Relaxed surfaces of SrCaSb (I4/mmm)

Miller indices refer to the conventional cell with roughly a = 4.9 Å, c = 17.4 Å. A slab's termination, or an adsorbate's site, needn't be the most stable one. Unless it was free, the lattice is the bulk crystal's, which may come from another functional.

A (001) slab (2 Ca, 2 Sb and 2 Sr atoms), relaxed in r2SCAN+rVV10:
6
Lattice="4.8656 0 0 0 4.8656 0 0 0 21.4236" pbc="T T F"
Sr 0 0 7.781
Sb 2.433 2.433 8.423
Ca 2.433 0 10.712
Ca 0 2.433 10.712
Sb 2.433 2.433 13.001
Sr 0 0 13.642

A (001) slab with CO added as an adsorbate (1 C, 4 Ca, 1 O, 4 Sb and 4 Sr atoms), relaxed in r2SCAN+rVV10 with the first 8 atoms held:
14
Lattice="4.8656 4.8656 0 -4.8656 4.8656 0 0 0 21.4236" pbc="T T F"
Sr 0 0 6.531
Sr 0 4.866 6.531
Sb -2.433 2.433 7.173
Sb 2.433 2.433 7.173
Ca 0 2.433 9.462
Ca -2.433 4.866 9.462
Ca 2.433 4.866 9.462
Ca 0 7.298 9.462
Sb -2.433 7.294 11.712
Sb 2.433 7.294 11.713
Sr 0 0.028 12.476
Sr 0 4.872 12.466
C -0.002 2.242 14.024
O -0.002 3.252 14.602
